Relaxed surfaces of S3ScMg2 (P-3m1)

Miller indices refer to the conventional cell with roughly a = 3.6 Å, c = 18.0 Å. A slab's termination, or an adsorbate's site, needn't be the most stable one. Unless it was free, the lattice is the bulk crystal's, which may come from another functional.

A (01-14) slab (16 Mg, 24 S and 8 Sc atoms), relaxed in r2SCAN+rVV10:
48
Lattice="3.668 0 0 0 22.0678 0 0 0 22.8262" pbc="T T F"
S 1.834 16.581 7.304
S 1.834 1.88 7.424
S 1.834 5.553 7.432
S 1.834 9.227 7.446
S 1.834 20.29 7.43
S 1.834 12.895 7.466
Mg 0 0.028 7.64
Mg 0 3.708 7.626
Mg 0 7.386 7.638
Mg 0 11.064 7.658
Sc 0 14.872 7.677
Sc 0 18.327 7.695
Mg 1.834 1.866 10.015
Mg 1.834 5.54 10.035
Sc 1.834 16.652 9.96
S 0 0.047 10.14
S 0 3.704 10.134
S 0 7.377 10.145
Mg 1.834 9.21 10.052
Mg 1.834 12.875 10.072
Sc 1.834 20.159 10.13
S 0 11.048 10.161
S 0 14.714 10.185
S 0 18.405 10.157
S 1.834 1.867 12.641
S 1.834 5.532 12.665
S 1.834 9.204 12.682
S 1.834 12.876 12.692
S 1.834 16.534 12.687
Sc 0 18.489 12.696
S 1.834 20.243 12.669
Mg 0 3.705 12.754
Mg 0 7.371 12.774
Mg 0 11.04 12.792
Mg 0 14.715 12.811
Sc 0 21.996 12.866
Sc 1.834 1.709 15.15
Sc 1.834 20.321 15.131
Mg 1.834 5.517 15.168
Mg 1.834 9.195 15.188
Mg 1.834 12.872 15.201
Mg 1.834 16.553 15.186
S 0 3.686 15.36
S 0 7.354 15.38
S 0 11.028 15.394
S 0 14.701 15.402
S 0 18.358 15.396
S 0 0 15.522

A (01-13) slab (32 Mg, 48 S and 16 Sc atoms), relaxed in r2SCAN+rVV10:
96
Lattice="7.336 0 0 -1.834 20.4048 0 0 0 26.1354" pbc="T T F"
S 0 8.416 7.166
Mg 1.593 10.101 7.795
Mg 5.743 10.101 7.795
S 3.668 11.561 7.781
S 0 11.969 7.91
Mg 1.859 13.589 8.338
Mg 5.477 13.589 8.338
S 3.668 15.317 8.364
S 0 15.381 8.374
S 0.001 18.987 8.667
S 3.667 18.977 8.655
Sc 1.829 17.261 8.83
Sc 5.507 17.261 8.83
S 1.831 2.198 9.235
S 5.505 2.2 9.233
Sc -0.005 0.243 9.262
Sc 3.673 0.245 9.261
Mg 0 7.567 9.491
Mg 3.667 3.948 9.648
Mg 0.001 3.955 9.662
S 1.856 5.786 9.677
S 5.48 5.785 9.677
Mg 3.668 7.508 10.162
S 1.86 9.433 10.197
S 5.476 9.433 10.197
Mg 3.668 11.252 10.415
Mg 0 11.326 10.519
S 1.855 13.108 10.777
S 5.481 13.108 10.777
Mg 0 14.958 10.944
Mg 3.668 14.947 11.04
S 1.835 16.748 11.291
S 5.502 16.748 11.291
Sc 0 18.697 11.313
Sc 3.668 18.697 11.303
S 0 0.003 11.714
S 3.668 0 11.712
Sc 1.839 1.742 11.899
Sc 5.497 1.741 11.897
S 0 3.662 12.146
S 3.668 3.678 12.145
Mg 1.805 5.503 12.234
Mg 5.531 5.503 12.234
S 0 7.303 12.544
S 3.668 7.306 12.624
Mg 1.797 9.112 12.78
Mg 5.539 9.112 12.78
S 3.668 10.932 13.07
S 0 10.957 13.065
Mg 1.871 12.776 13.356
Mg 5.465 12.776 13.356
S 0 14.583 13.512
S 3.668 14.586 13.592
Mg 1.863 16.385 13.901
Mg 5.473 16.385 13.902
S 0 18.21 13.99
S 3.668 18.226 13.989
Sc 1.829 20.147 14.236
Sc 5.507 20.147 14.238
S 1.834 1.484 14.423
S 5.502 1.48 14.422
Sc 0 3.192 14.833
Sc 3.668 3.192 14.822
S 1.833 5.141 14.844
S 5.502 5.141 14.844
Mg 0 6.941 15.096
Mg 3.668 6.93 15.192
S 1.813 8.78 15.358
S 5.523 8.78 15.358
Mg 3.668 10.562 15.617
Mg 0 10.636 15.72
S 1.808 12.455 15.938
S 5.528 12.455 15.938
Mg 0 14.38 15.974
S 1.812 16.103 16.458
S 5.524 16.103 16.458
Mg 0.001 17.941 16.487
Mg 3.667 17.934 16.473
Mg 3.668 14.322 16.645
Sc 1.829 1.239 16.875
Sc 5.507 1.241 16.874
S 1.837 19.69 16.9
S 5.499 19.688 16.902
Sc 1.839 4.627 17.305
Sc 5.497 4.627 17.305
S 0.001 2.911 17.48
S 3.667 2.901 17.469
S 3.668 6.507 17.762
S 0 6.571 17.771
Mg 1.809 8.299 17.798
Mg 5.527 8.299 17.798
S 3.668 9.919 18.225
Mg 2.075 11.787 18.341
Mg 5.261 11.787 18.341
S 0 10.327 18.355
S 3.668 13.472 18.97
